Relaxed structures from a DFT study of an N vacancy near the interface of Si2N2O on Si(001)

They can include metastable forms and reference structures, such as a clean host or a free molecule. Learned potentials proposed many of the starting structures, and made any amorphous part.

A periodic cell (H8N49O25Si161, charge -1), relaxed in r2SCAN:
243
Lattice="11.5491 0 0 0 11.5491 0 -0.0578 0.2343 28.0609" pbc="T T T"
O 7.345 7.5 0.078
N 11.318 0.279 0.172
N 3.542 3.436 0.246
Si 6.518 11.492 0.686
Si 5.203 3.708 0.801
Si 1.38 0.352 0.893
Si 9.446 3.925 0.929
Si 5.893 7.63 0.863
Si 1.358 7.756 0.924
Si 9.694 0.118 1.009
Si 10.484 7.756 1.03
Si 2.062 4.029 1.079
Si 1.907 9.809 2.03
Si 5.848 1.845 2.083
Si 5.671 5.684 2.142
Si 5.971 9.642 2.102
Si 9.758 5.83 2.208
Si 9.78 9.666 2.246
Si 9.636 2.062 2.322
Si 1.724 2.097 2.408
Si 1.95 5.966 2.359
Si 7.71 5.821 3.447
Si 3.913 9.753 3.376
Si 3.858 1.92 3.473
Si 7.674 1.999 3.576
Si 3.89 5.906 3.64
Si 7.809 9.618 3.568
Si 0.118 9.749 3.627
Si 0.017 5.831 3.696
Si 11.447 2.005 3.792
Si 3.869 0.046 4.88
Si 7.734 0.043 4.901
Si 3.873 3.881 4.861
Si 7.704 3.942 4.892
Si 7.723 7.704 4.919
Si 3.908 7.874 4.895
Si 0.062 7.801 4.983
Si 0.04 0.057 5.053
Si 11.531 3.942 5.066
Si 5.78 3.938 6.248
Si 1.993 0.053 6.328
Si 5.797 0.06 6.253
Si 1.977 3.893 6.282
Si 9.579 3.938 6.332
Si 1.999 7.804 6.308
Si 5.805 7.805 6.295
Si 9.646 7.763 6.309
Si 9.62 11.599 6.329
Si 5.792 2.01 7.608
Si 1.98 5.828 7.621
Si 5.766 5.844 7.635
Si 1.966 1.995 7.661
Si 9.613 1.999 7.663
Si 9.62 5.843 7.688
Si 1.977 9.7 7.698
Si 5.796 9.725 7.666
Si 9.617 9.687 7.69
Si 0.014 2.003 8.994
Si 3.885 2.024 9.005
Si 7.688 2.009 9.012
Si 0.043 5.804 8.982
Si 3.86 5.821 9.024
Si 7.681 5.838 9.026
Si 0.025 9.695 9.023
Si 3.889 9.721 9.058
Si 7.694 9.726 9.055
Si 0.034 7.725 10.323
Si 3.863 7.753 10.349
Si 0.014 0.099 10.365
Si 3.874 0.137 10.388
Si 7.686 0.124 10.41
Si 0.022 3.902 10.398
Si 3.849 3.908 10.424
Si 7.688 3.906 10.412
Si 7.672 7.768 10.359
Si 9.64 7.732 11.637
Si 9.641 0.11 11.727
Si 1.939 0.172 11.729
Si 5.754 7.725 11.72
Si 1.943 7.763 11.698
Si 5.761 0.137 11.788
Si 1.919 3.903 11.818
Si 5.763 3.886 11.799
Si 9.637 3.897 11.763
Si 9.643 9.659 12.947
Si 1.922 9.748 12.956
Si 5.715 9.68 12.991
Si 5.773 5.817 13.126
Si 1.94 5.877 13.118
Si 9.593 5.863 13.06
Si 9.675 1.986 13.179
Si 1.908 2.003 13.267
Si 5.745 2.019 13.266
Si 7.685 9.544 14.208
Si 3.788 9.705 14.34
Si 0.014 9.832 14.282
Si 11.508 5.997 14.391
Si 7.755 1.944 14.537
Si 3.868 5.808 14.511
Si 7.7 5.777 14.48
Si -0.018 2.046 14.694
Si 3.806 1.995 14.713
Si 7.667 11.37 15.594
Si 3.784 7.811 15.72
Si 7.607 7.753 15.736
Si -0.016 8.004 15.668
Si 7.832 3.89 15.917
Si 0.006 4.196 15.852
Si 3.804 11.45 15.911
Si 11.442 11.501 15.943
Si 3.812 4.014 16.088
Si 9.56 8.228 16.912
Si 5.851 10.698 16.895
Si 1.858 7.875 17.08
Si 5.654 8.182 17.063
Si 5.895 3.681 17.227
Si 9.364 11.124 17.171
Si 9.744 4.421 17.332
Si 1.801 4.653 17.326
Si 1.829 11.115 17.254
O 9.272 1.016 17.998
N 1.685 6.313 18.027
N 1.906 9.455 17.976
N 9.098 9.595 18.058
N 6.07 2.203 18.261
H 10.092 3.357 18.299
O 5.312 7.274 18.431
O 1.493 3.513 18.487
Si 9.761 6.586 18.465
N 1.923 0.669 18.601
N 6.298 4.703 18.628
Si 6.139 0.503 18.723
N 8.249 7.158 19.089
Si 1.718 2.213 19.418
Si 5.491 5.987 19.428
Si 8.833 1.464 19.483
Si 6.628 3.271 19.506
Si 8.288 8.853 19.481
N 11.008 7.051 19.643
N 4.84 11.215 19.599
Si 3.3 0.348 19.717
Si 1.103 6.562 19.679
Si 1.639 9.462 19.678
N 7.48 0.485 19.872
H 7.904 6.678 19.915
O 6.802 9.393 19.928
N 3.362 2.057 19.965
N 8.227 3.022 19.965
N 4.096 5.147 20.003
O 0.057 9.662 20.006
N 2.088 7.92 20.335
O 10.11 1.168 20.434
N 2.491 10.636 20.606
Si 4.104 3.418 20.669
Si 10.835 8.41 20.717
Si 5.495 10.017 20.747
O 5.697 3.129 20.845
N 1.32 5.31 20.768
O 6.26 6.49 20.831
N 0.793 2.489 20.928
N 9.214 8.787 20.946
Si 2.975 5.478 21.242
N 4.701 8.599 21.424
Si 7.469 0.345 21.591
Si 10.829 2.069 21.582
Si 8.417 3.27 21.684
O 10.03 3.499 21.767
Si 1.318 3.903 21.783
Si 3.049 8.138 21.812
N 3.037 3.884 21.874
N 6 11.146 21.987
H 7.681 4.447 22.12
Si 5.883 7.47 22.105
O -0.019 8.217 22.175
Si 2.389 10.784 22.283
N 8.695 10.985 22.321
N 8.015 1.777 22.487
N 3.003 6.589 22.516
Si 8.669 9.304 22.483
O 3.578 0.204 22.686
N 7.139 8.507 22.739
O 1.041 11.417 22.856
N 2.579 9.269 22.999
Si 5.091 0.333 23.213
N 10.724 1.426 23.2
Si 9.115 0.715 23.405
N 5.126 2.044 23.368
H 6.005 2.541 23.433
N 0.767 4.263 23.417
N 5.325 6.419 23.448
H 6.74 8.88 23.603
Si 11.088 8.078 23.734
O 7.882 6.089 23.82
Si 0.774 1.091 23.892
N 10.496 6.511 23.891
N 9.736 9.14 23.902
N 2.155 2.132 23.953
Si 3.727 5.98 23.99
Si 3.829 2.616 24.292
N 3.438 4.321 24.441
Si 11.264 5.101 24.395
Si 6.468 5.966 24.579
Si 1.829 3.686 24.678
Si 2.166 9.355 24.658
Si 9.161 5.947 24.753
N 0.856 8.205 24.846
N 5.326 11.338 24.807
N 9.807 4.361 24.931
N 8.504 11.542 24.887
H 1.741 10.69 24.97
O 6.416 4.437 25.103
H 5.098 10.395 25.098
Si 9.207 10.028 25.282
O 0.496 0.734 25.448
N 3.172 6.78 25.412
N 0.616 5.514 25.849
O 6.392 7.079 25.774
O 3.426 9.288 25.752
N 4.084 2.075 25.95
Si 1.473 6.96 25.884
Si 5.355 0.948 26.075
N 6.822 1.877 26.087
O 8.076 9.153 26.071
O 8.858 6.624 26.208
N 9.696 1.776 26.349
N 1.544 3.227 26.336
O 10.375 10.525 26.31
Si 8.215 0.93 26.363
Si 9.441 3.494 26.388
Si 7.043 3.562 26.375
Si 10.918 0.539 26.561
Si 7.672 7.678 26.583
Si 3.518 7.929 26.664
Si 2.908 2.471 27.122
Si 0.607 4.371 27.24
N 1.957 7.654 27.395
O 5.409 11.649 27.473
O 6.107 4.14 27.563
N 10.513 4.094 27.602
O 4.687 8.007 27.745
H 10.012 8.089 27.674
O 2.406 1.052 27.795
N 8.117 0.276 28.019

A periodic cell (H8N49O25Si161, net moment 1 μB), relaxed in r2SCAN:
243
Lattice="11.5491 0 0 0 11.5491 0 -0.0578 0.2343 28.0609" pbc="T T T"
O 7.351 7.568 0.092
N 11.331 0.277 0.181
N 3.589 3.388 0.197
Si 5.29 3.625 0.63
Si 6.512 11.485 0.684
Si 1.398 0.343 0.886
Si 5.883 7.654 0.852
Si 1.391 7.766 0.923
Si 9.701 0.099 0.986
Si 10.525 7.801 1.018
Si 2.148 4.026 1.066
Si 10.368 3.917 1.333
Si 5.707 5.637 2.026
Si 1.924 9.814 2.035
Si 5.858 1.836 2.071
Si 5.962 9.646 2.108
Si 9.759 5.935 2.245
Si 1.973 5.962 2.347
Si 9.784 9.673 2.255
Si 9.631 1.982 2.366
Si 1.753 2.1 2.386
Si 7.69 5.806 3.425
Si 3.92 9.752 3.384
Si 3.877 1.913 3.464
Si 7.657 2.005 3.587
Si 3.939 5.873 3.583
Si 7.806 9.617 3.562
Si 0.13 9.758 3.626
Si 0.05 5.851 3.71
Si 11.486 2.006 3.8
Si 3.891 3.874 4.843
Si 3.883 0.044 4.879
Si 7.712 3.947 4.897
Si 7.722 7.699 4.903
Si 3.939 7.846 4.86
Si 7.739 11.585 4.901
Si 0.075 7.818 4.993
Si 0.052 0.054 5.062
Si -0.009 3.95 5.064
Si 5.783 3.937 6.246
Si 2.009 0.056 6.327
Si 5.803 0.059 6.256
Si 1.994 3.893 6.271
Si 9.589 3.937 6.332
Si 2.027 7.789 6.289
Si 5.812 7.798 6.29
Si 9.646 7.755 6.299
Si 9.624 11.599 6.328
Si 5.798 2.01 7.608
Si 1.988 5.823 7.615
Si 5.77 5.841 7.634
Si 1.974 1.998 7.657
Si 9.616 1.997 7.663
Si 9.624 5.842 7.687
Si 1.988 9.69 7.682
Si 5.801 9.72 7.661
Si 9.611 9.68 7.682
Si 0.019 2.001 8.989
Si 3.889 2.023 9.004
Si 7.69 2.007 9.012
Si 0.048 5.799 8.976
Si 3.863 5.816 9.021
Si 7.683 5.833 9.024
Si 0.028 9.685 9.005
Si 3.892 9.716 9.052
Si 7.694 9.721 9.054
Si 0.033 7.721 10.316
Si 3.86 7.748 10.345
Si 0.014 0.09 10.353
Si 3.873 0.132 10.383
Si 7.684 0.12 10.407
Si 0.022 3.898 10.394
Si 3.848 3.905 10.424
Si 7.687 3.903 10.412
Si 7.671 7.763 10.357
Si 9.639 7.726 11.632
Si 9.64 0.104 11.719
Si 1.935 0.164 11.723
Si 5.751 7.72 11.717
Si 1.939 7.759 11.693
Si 5.758 0.132 11.785
Si 1.916 3.899 11.815
Si 5.76 3.882 11.798
Si 9.636 3.893 11.76
Si 9.637 9.654 12.942
Si 1.915 9.741 12.954
Si 5.708 9.675 12.988
Si 5.766 5.813 13.125
Si 1.933 5.873 13.114
Si 9.589 5.859 13.056
Si 9.671 1.98 13.174
Si 1.9 1.997 13.261
Si 5.738 2.014 13.264
Si 7.678 9.536 14.202
Si 3.78 9.699 14.337
Si 0.005 9.826 14.278
Si 11.501 5.993 14.389
Si 7.749 1.938 14.532
Si 3.859 5.806 14.507
Si 7.694 5.771 14.477
Si -0.025 2.042 14.691
Si 3.796 1.987 14.708
Si 7.657 11.362 15.587
Si 7.594 7.747 15.734
Si 3.771 7.806 15.721
Si -0.031 7.999 15.668
Si 7.822 3.883 15.915
Si -0.006 4.193 15.851
Si 3.791 11.442 15.909
Si 11.43 11.495 15.938
Si 3.797 4.011 16.079
Si 9.544 8.223 16.913
Si 5.84 10.688 16.886
Si 1.841 7.872 17.08
Si 5.641 8.174 17.065
Si 5.877 3.677 17.216
Si 9.352 11.117 17.165
Si 9.733 4.417 17.333
Si 1.789 4.651 17.324
Si 1.812 11.108 17.253
O 9.257 1.012 17.988
N 1.67 6.312 18.026
N 1.883 9.45 17.982
N 9.086 9.592 18.059
N 6.046 2.195 18.253
H 10.087 3.352 18.296
O 5.301 7.275 18.441
O 1.489 3.511 18.486
Si 9.745 6.584 18.468
N 1.908 0.662 18.599
N 6.275 4.699 18.62
Si 6.124 0.495 18.712
N 8.237 7.159 19.102
Si 1.703 2.207 19.414
Si 5.472 5.98 19.429
Si 8.812 1.459 19.47
Si 6.603 3.266 19.494
Si 8.278 8.855 19.486
N 10.994 7.061 19.642
N 4.827 11.203 19.587
Si 3.289 0.342 19.707
Si 1.086 6.567 19.674
Si 1.631 9.458 19.686
N 7.464 0.477 19.864
N 8.206 3.019 19.941
H 7.888 6.678 19.927
O 6.79 9.378 19.948
N 3.344 2.047 19.971
N 4.072 5.139 19.994
O 0.058 9.661 20.052
N 2.083 7.915 20.338
O 10.083 1.166 20.431
N 2.495 10.632 20.608
Si 4.08 3.415 20.662
Si 10.817 8.405 20.732
Si 5.474 10.005 20.741
O 5.676 3.127 20.837
N 1.296 5.319 20.769
O 6.23 6.467 20.847
N 0.766 2.496 20.917
N 9.202 8.812 20.952
Si 2.955 5.475 21.233
N 4.703 8.588 21.453
Si 7.446 0.345 21.581
Si 10.803 2.079 21.565
Si 8.391 3.282 21.653
O 10.003 3.509 21.757
Si 1.284 3.912 21.771
Si 3.043 8.131 21.813
N 3.004 3.88 21.863
N 5.982 11.132 21.975
H 7.655 4.463 22.079
Si 5.878 7.438 22.135
O 11.477 8.16 22.2
Si 2.367 10.776 22.28
N 8.653 10.991 22.353
N 7.988 1.791 22.466
N 3.005 6.58 22.512
Si 8.652 9.305 22.497
O 3.558 11.713 22.747
N 7.182 8.403 22.794
O 1.013 11.419 22.834
N 2.53 9.255 22.987
Si 5.088 0.313 23.208
N 10.7 1.443 23.185
N 5.112 2.029 23.343
Si 9.089 0.751 23.395
H 5.994 2.522 23.367
N 0.722 4.269 23.418
N 5.32 6.398 23.498
H 6.862 8.639 23.734
Si 11.033 8.058 23.76
Si 0.747 1.095 23.865
N 2.137 2.125 23.919
N 10.41 6.492 23.944
N 9.714 9.167 23.927
O 7.791 5.797 24.022
Si 3.71 5.971 23.986
Si 3.811 2.605 24.252
N 3.415 4.309 24.414
Si 11.241 5.104 24.43
Si 1.817 3.673 24.636
Si 2.124 9.359 24.643
Si 6.369 5.983 24.737
N 0.824 8.195 24.848
N 5.385 11.332 24.797
Si 9.124 5.909 24.878
N 8.525 11.641 24.918
H 1.672 10.685 24.956
N 9.838 4.361 25.104
H 5.233 10.373 25.078
Si 9.206 10.103 25.286
O 0.47 0.775 25.431
N 3.176 6.787 25.412
O 6.059 4.617 25.559
O 6.4 7.263 25.75
O 3.393 9.311 25.729
N 0.643 5.531 25.849
N 4.086 2.055 25.913
Si 1.481 6.98 25.88
Si 5.364 0.933 26.06
N 6.777 1.952 26.128
O 8.07 9.274 26.112
O 8.859 6.738 26.247
N 1.567 3.214 26.299
O 10.384 10.56 26.317
Si 8.202 1.026 26.389
N 9.709 1.829 26.452
Si 10.925 0.564 26.569
Si 9.604 3.524 26.57
Si 7.68 7.795 26.598
Si 3.519 7.961 26.645
Si 6.573 3.576 26.732
Si 2.913 2.44 27.085
O 8.12 3.956 27.122
Si 0.766 4.413 27.218
N 1.965 7.673 27.39
O 5.408 11.644 27.467
N 10.713 4.097 27.719
O 4.684 8.045 27.731
H 10.041 8.107 27.668
O 2.401 1.03 27.764
N 8.111 0.311 28.024

A periodic cell (H8N49O25Si161, charge +1), relaxed in r2SCAN:
243
Lattice="11.5491 0 0 0 11.5491 0 -0.0578 0.2343 28.0609" pbc="T T T"
O 7.355 7.569 0.1
N 11.334 0.27 0.179
N 3.612 3.396 0.191
Si 5.311 3.627 0.64
Si 6.514 11.481 0.678
Si 1.401 0.352 0.881
Si 5.884 7.658 0.851
Si 1.408 7.791 0.918
Si 9.701 0.085 0.965
Si 10.541 7.824 1
Si 2.198 4.052 1.053
Si 10.004 3.933 1.215
Si 5.714 5.643 2.029
Si 1.933 9.833 2.034
Si 5.852 1.829 2.073
Si 5.956 9.649 2.102
Si 9.754 5.968 2.241
Si 2.014 5.983 2.333
Si 9.775 9.676 2.251
Si 9.582 1.967 2.359
Si 1.759 2.121 2.367
Si 7.682 5.798 3.443
Si 3.921 9.759 3.383
Si 3.872 1.924 3.465
Si 7.627 2.001 3.613
Si 3.958 5.877 3.596
Si 7.797 9.617 3.556
Si 0.128 9.765 3.606
Si 0.085 5.811 3.685
Si 11.487 2.054 3.772
Si 3.89 3.878 4.849
Si 3.87 0.051 4.874
Si 7.708 3.943 4.913
Si 7.719 7.704 4.902
Si 3.94 7.854 4.859
Si 7.727 11.575 4.908
Si 0.023 0.072 5.025
Si 0.061 7.811 4.953
Si 11.534 3.955 5.084
Si 1.984 0.072 6.304
Si 5.789 0.063 6.256
Si 9.616 0.057 6.323
Si 1.996 3.893 6.279
Si 5.776 3.938 6.257
Si 9.582 3.94 6.346
Si 9.646 7.749 6.288
Si 2.013 7.778 6.266
Si 5.808 7.798 6.291
Si 5.793 2.008 7.612
Si 1.98 5.827 7.615
Si 5.765 5.845 7.639
Si 1.965 1.996 7.658
Si 9.612 1.996 7.668
Si 9.619 5.847 7.691
Si 1.962 9.692 7.654
Si 5.795 9.721 7.657
Si 9.613 9.68 7.671
Si 0.014 2.001 8.993
Si 3.882 2.021 9.003
Si 7.686 2.008 9.016
Si 0.044 5.8 8.979
Si 3.856 5.819 9.021
Si 7.678 5.836 9.027
Si 0.021 9.684 9.003
Si 3.873 9.716 9.031
Si 7.692 9.722 9.046
Si 0.028 7.722 10.316
Si 3.849 7.754 10.338
Si 0.01 0.088 10.353
Si 3.865 0.126 10.375
Si 7.683 0.117 10.405
Si 0.017 3.899 10.396
Si 3.841 3.905 10.421
Si 7.683 3.904 10.413
Si 7.666 7.767 10.355
Si 9.634 7.727 11.632
Si 9.637 0.102 11.72
Si 1.931 0.161 11.722
Si 5.743 7.725 11.71
Si 1.934 7.759 11.693
Si 5.752 0.128 11.778
Si 1.912 3.898 11.815
Si 5.754 3.882 11.796
Si 9.632 3.893 11.761
Si 9.634 9.653 12.943
Si 1.912 9.741 12.954
Si 5.705 9.675 12.988
Si 5.76 5.816 13.119
Si 1.929 5.873 13.114
Si 9.585 5.859 13.056
Si 9.668 1.979 13.174
Si 1.898 1.996 13.26
Si 5.733 2.011 13.258
Si 7.675 9.535 14.202
Si 3.778 9.698 14.338
Si 0.003 9.825 14.279
Si 11.498 5.992 14.389
Si 7.744 1.936 14.528
Si 3.856 5.805 14.506
Si 7.688 5.772 14.473
Si -0.027 2.04 14.69
Si 3.794 1.985 14.706
Si 7.656 11.361 15.586
Si 7.591 7.745 15.734
Si 3.77 7.805 15.722
Si -0.031 7.997 15.667
Si -0.007 4.19 15.849
Si 7.819 3.883 15.91
Si 3.79 11.442 15.909
Si 11.429 11.495 15.938
Si 3.796 4.008 16.078
Si 9.544 8.221 16.91
Si 5.839 10.686 16.885
Si 1.841 7.871 17.08
Si 5.64 8.173 17.066
Si 5.877 3.675 17.216
Si 9.352 11.116 17.164
Si 9.73 4.415 17.328
Si 1.788 4.648 17.324
Si 1.811 11.107 17.254
O 9.261 1.01 17.989
N 1.672 6.309 18.026
N 1.882 9.45 17.983
N 9.087 9.59 18.057
N 6.049 2.194 18.254
H 10.082 3.349 18.292
O 5.301 7.275 18.443
O 1.487 3.512 18.492
Si 9.746 6.581 18.464
N 1.909 0.663 18.601
N 6.275 4.698 18.62
Si 6.128 0.494 18.71
N 8.238 7.155 19.1
Si 1.704 2.208 19.416
Si 5.473 5.979 19.428
Si 8.816 1.46 19.469
Si 6.604 3.265 19.495
Si 8.279 8.851 19.482
N 10.996 7.057 19.638
N 4.83 11.203 19.586
Si 3.293 0.343 19.704
Si 1.089 6.564 19.673
Si 1.634 9.457 19.687
N 7.468 0.476 19.863
N 8.208 3.018 19.945
H 7.892 6.674 19.926
O 6.793 9.375 19.947
N 3.344 2.046 19.977
N 4.073 5.138 19.997
O 0.063 9.658 20.06
N 2.087 7.911 20.338
O 10.085 1.168 20.435
N 2.502 10.632 20.608
Si 4.082 3.415 20.663
Si 10.819 8.399 20.73
Si 5.476 10.002 20.736
O 5.677 3.126 20.84
N 1.298 5.322 20.777
O 6.231 6.462 20.85
N 0.769 2.498 20.927
N 9.204 8.806 20.95
Si 2.958 5.476 21.236
N 4.706 8.586 21.456
Si 7.45 0.341 21.578
Si 10.805 2.081 21.567
Si 8.393 3.281 21.654
O 10.005 3.51 21.77
Si 1.288 3.916 21.776
Si 3.046 8.129 21.81
N 3.008 3.881 21.871
N 5.986 11.128 21.974
H 7.654 4.458 22.087
Si 5.881 7.436 22.133
O 11.477 8.144 22.199
Si 2.373 10.774 22.278
N 8.655 10.986 22.354
N 7.992 1.786 22.468
N 3.011 6.579 22.516
Si 8.654 9.3 22.491
N 7.183 8.401 22.795
O 1.019 11.417 22.833
O 3.563 11.703 22.769
N 2.527 9.252 22.982
Si 5.098 0.307 23.207
N 10.705 1.442 23.191
N 5.124 2.023 23.344
H 6.001 2.525 23.328
Si 9.094 0.746 23.389
N 0.732 4.278 23.44
N 5.325 6.391 23.506
H 6.849 8.661 23.724
Si 11.04 8.055 23.757
Si 0.753 1.09 23.861
N 2.145 2.12 23.929
N 9.718 9.16 23.924
O 7.803 5.806 24.025
Si 3.713 5.969 23.987
N 10.416 6.49 23.964
Si 3.823 2.605 24.244
N 3.426 4.305 24.424
Si 11.251 5.109 24.453
Si 1.829 3.662 24.637
Si 2.133 9.357 24.635
Si 6.38 5.991 24.742
N 0.83 8.196 24.848
N 5.405 11.337 24.8
Si 9.128 5.914 24.89
N 8.536 11.633 24.918
H 1.687 10.681 24.963
N 9.843 4.361 25.13
H 5.244 10.38 25.088
Si 9.215 10.093 25.28
O 0.487 0.773 25.434
N 3.171 6.773 25.422
O 6.116 4.629 25.594
O 3.413 9.302 25.713
O 6.401 7.275 25.751
N 4.096 2.062 25.912
N 0.61 5.557 25.899
Si 1.478 6.99 25.889
Si 5.375 0.943 26.053
N 6.797 1.96 26.134
O 8.087 9.271 26.123
N 1.566 3.232 26.313
O 8.851 6.721 26.271
O 10.398 10.545 26.315
Si 8.211 1.014 26.38
N 9.725 1.811 26.452
Si 10.941 0.544 26.561
Si 9.631 3.494 26.566
Si 7.68 7.797 26.602
Si 3.528 7.959 26.636
Si 6.601 3.575 26.756
Si 2.923 2.446 27.079
O 8.164 3.921 27.207
Si 0.774 4.432 27.241
N 1.973 7.694 27.391
O 5.412 11.657 27.464
O 4.686 8.038 27.732
H 10.055 8.087 27.651
O 2.406 1.041 27.764
N 10.719 4.07 27.772
N 8.115 0.303 28.018

A periodic cell (H8N49O25Si161, charge +1), relaxed in r2SCAN:
243
Lattice="11.5491 0 0 0 11.5491 0 -0.0578 0.2343 28.0609" pbc="T T T"
O 7.351 7.489 0.095
N 11.324 0.263 0.17
N 3.592 3.448 0.223
Si 6.512 11.472 0.674
Si 5.231 3.697 0.848
Si 1.389 0.361 0.883
Si 5.888 7.632 0.857
Si 1.395 7.787 0.909
Si 9.698 0.057 0.961
Si 10.524 7.798 0.994
Si 2.125 4.063 1.052
Si 9.999 3.904 1.183
Si 1.92 9.832 2.03
Si 5.802 1.805 2.101
Si 5.955 9.638 2.095
Si 5.639 5.696 2.154
Si 9.738 5.936 2.234
Si 9.546 1.952 2.34
Si 1.98 5.99 2.344
Si 9.768 9.654 2.251
Si 1.725 2.125 2.379
Si 3.909 9.76 3.382
Si 3.828 1.92 3.494
Si 7.665 5.799 3.47
Si 7.598 2 3.616
Si 7.788 9.614 3.558
Si 0.117 9.761 3.606
Si 0.056 5.818 3.698
Si 3.884 5.915 3.67
Si 11.449 2.057 3.773
Si 3.843 0.044 4.888
Si 3.857 3.883 4.871
Si 7.689 3.938 4.925
Si 7.709 7.709 4.916
Si 3.896 7.887 4.904
Si 7.712 11.574 4.911
Si -0.001 0.072 5.024
Si 0.039 7.818 4.965
Si 11.507 3.957 5.089
Si 1.957 0.07 6.313
Si 5.772 0.063 6.259
Si 9.598 0.056 6.33
Si 1.967 3.892 6.294
Si 5.754 3.939 6.266
Si 1.978 7.795 6.298
Si 5.791 7.802 6.301
Si 9.63 7.758 6.305
Si 9.561 3.94 6.357
Si 5.778 2.008 7.617
Si 1.959 5.831 7.626
Si 5.75 5.847 7.645
Si 1.945 1.994 7.668
Si 9.599 1.995 7.676
Si 9.604 5.85 7.699
Si 1.93 9.704 7.679
Si 5.782 9.725 7.665
Si 9.598 9.686 7.686
Si -0.002 2.001 9.004
Si 3.868 2.021 9.007
Si 7.672 2.009 9.02
Si 0.027 5.803 8.99
Si 3.841 5.82 9.026
Si 7.664 5.839 9.034
Si -0.001 9.692 9.026
Si 3.858 9.72 9.036
Si 7.677 9.727 9.056
Si 0.016 7.724 10.327
Si 3.838 7.757 10.342
Si -0.003 0.094 10.369
Si 3.856 0.129 10.38
Si 7.673 0.121 10.412
Si 0.007 3.9 10.403
Si 3.831 3.906 10.424
Si 7.674 3.906 10.417
Si 7.656 7.77 10.361
Si 9.623 7.729 11.639
Si 9.626 0.107 11.73
Si 1.925 0.165 11.728
Si 5.734 7.728 11.714
Si 1.926 7.761 11.698
Si 5.744 0.131 11.782
Si 1.905 3.899 11.819
Si 5.747 3.883 11.797
Si 9.622 3.894 11.766
Si 9.63 9.656 12.948
Si 1.91 9.743 12.956
Si 5.702 9.678 12.99
Si 5.756 5.816 13.12
Si 1.927 5.873 13.117
Si 9.58 5.86 13.06
Si 9.663 1.983 13.18
Si 1.896 1.998 13.264
Si 5.73 2.014 13.261
Si 7.673 9.54 14.205
Si 3.777 9.701 14.338
Si 0.003 9.827 14.279
Si 11.496 5.992 14.389
Si 7.741 1.939 14.531
Si 3.856 5.803 14.508
Si 7.684 5.774 14.474
Si -0.028 2.041 14.692
Si 3.794 1.989 14.709
Si 7.66 11.366 15.59
Si 7.597 7.749 15.733
Si 3.777 7.806 15.717
Si -0.023 7.998 15.664
Si -0.002 4.189 15.847
Si 7.821 3.886 15.909
Si 3.796 11.445 15.907
Si 11.433 11.495 15.938
Si 3.804 4.007 16.083
Si 9.554 8.222 16.904
Si 5.844 10.691 16.888
Si 1.852 7.869 17.074
Si 5.647 8.177 17.061
Si 5.888 3.673 17.222
Si 1.821 11.109 17.248
Si 9.36 11.118 17.165
Si 9.736 4.413 17.323
Si 1.794 4.646 17.32
O 9.275 1.01 17.994
N 1.683 6.306 18.02
N 1.898 9.449 17.971
N 9.096 9.588 18.052
N 6.069 2.196 18.258
H 10.081 3.348 18.289
O 5.309 7.271 18.432
O 1.486 3.511 18.487
Si 9.758 6.577 18.454
N 1.92 0.663 18.595
N 6.294 4.696 18.622
Si 6.141 0.497 18.714
N 8.247 7.149 19.084
Si 1.716 2.207 19.409
Si 5.49 5.98 19.421
Si 8.833 1.46 19.475
Si 6.625 3.265 19.502
Si 8.288 8.843 19.472
N 11.008 7.046 19.632
N 4.842 11.21 19.593
Si 3.302 0.344 19.703
Si 1.102 6.558 19.668
Si 1.64 9.457 19.673
N 7.483 0.477 19.865
H 7.906 6.667 19.91
O 6.803 9.382 19.925
N 3.358 2.052 19.962
N 8.226 3.017 19.962
N 4.093 5.141 19.996
O 0.062 9.657 20.02
N 2.092 7.913 20.329
O 10.105 1.166 20.437
N 2.5 10.631 20.598
Si 4.1 3.415 20.657
Si 10.835 8.399 20.709
Si 5.494 10.006 20.732
O 5.693 3.123 20.843
N 1.318 5.314 20.77
O 6.257 6.473 20.832
N 0.79 2.489 20.929
N 9.215 8.777 20.941
Si 2.976 5.475 21.235
N 4.708 8.59 21.426
Si 7.472 0.332 21.579
Si 10.827 2.07 21.576
Si 8.414 3.264 21.675
O 10.026 3.497 21.781
Si 1.315 3.907 21.769
Si 3.054 8.13 21.799
N 3.033 3.879 21.871
N 6.007 11.128 21.979
H 7.672 4.433 22.124
Si 5.888 7.456 22.1
O -0.026 8.185 22.172
Si 2.394 10.776 22.269
N 8.692 10.972 22.325
N 8.017 1.767 22.483
N 3.012 6.583 22.513
Si 8.669 9.29 22.474
N 7.15 8.477 22.749
O 3.581 11.733 22.71
O 1.044 11.404 22.847
N 2.574 9.26 22.984
Si 5.104 0.313 23.202
N 10.729 1.422 23.199
Si 9.121 0.709 23.387
N 5.15 2.025 23.365
H 6.023 2.532 23.353
N 0.773 4.267 23.429
N 5.335 6.401 23.458
H 6.74 8.868 23.599
Si 11.091 8.071 23.727
Si 0.78 1.079 23.874
N 2.172 2.112 23.947
O 7.889 6.035 23.862
N 10.493 6.503 23.92
N 9.738 9.13 23.902
Si 3.732 5.971 23.979
Si 3.853 2.608 24.267
N 3.455 4.308 24.432
Si 11.281 5.106 24.415
Si 1.854 3.659 24.642
Si 6.466 5.974 24.607
Si 2.177 9.359 24.637
Si 9.169 5.942 24.793
N 0.861 8.213 24.841
N 5.359 11.33 24.802
N 8.535 11.545 24.893
N 9.839 4.36 25.002
H 1.763 10.694 24.969
H 5.118 10.392 25.099
O 6.402 4.471 25.223
Si 9.225 10.021 25.275
O 0.512 0.743 25.443
N 3.174 6.762 25.415
O 3.449 9.28 25.724
O 6.396 7.121 25.773
N 4.106 2.078 25.937
N 0.59 5.561 25.888
Si 1.48 6.985 25.88
Si 5.372 0.948 26.054
N 6.843 1.885 26.095
O 8.106 9.163 26.102
O 8.85 6.614 26.248
N 1.565 3.248 26.323
O 10.397 10.51 26.314
Si 8.228 0.92 26.352
N 9.718 1.765 26.39
Si 9.478 3.463 26.413
Si 7.065 3.554 26.419
Si 10.943 0.516 26.548
Si 7.676 7.693 26.594
Si 3.538 7.93 26.641
Si 2.934 2.477 27.101
Si 0.676 4.415 27.215
N 1.976 7.678 27.39
O 5.414 11.657 27.462
H 10.025 8.057 27.649
O 6.308 4.112 27.74
N 10.567 4.074 27.667
O 4.695 8.004 27.737
O 2.411 1.074 27.791
N 8.118 0.258 28.009
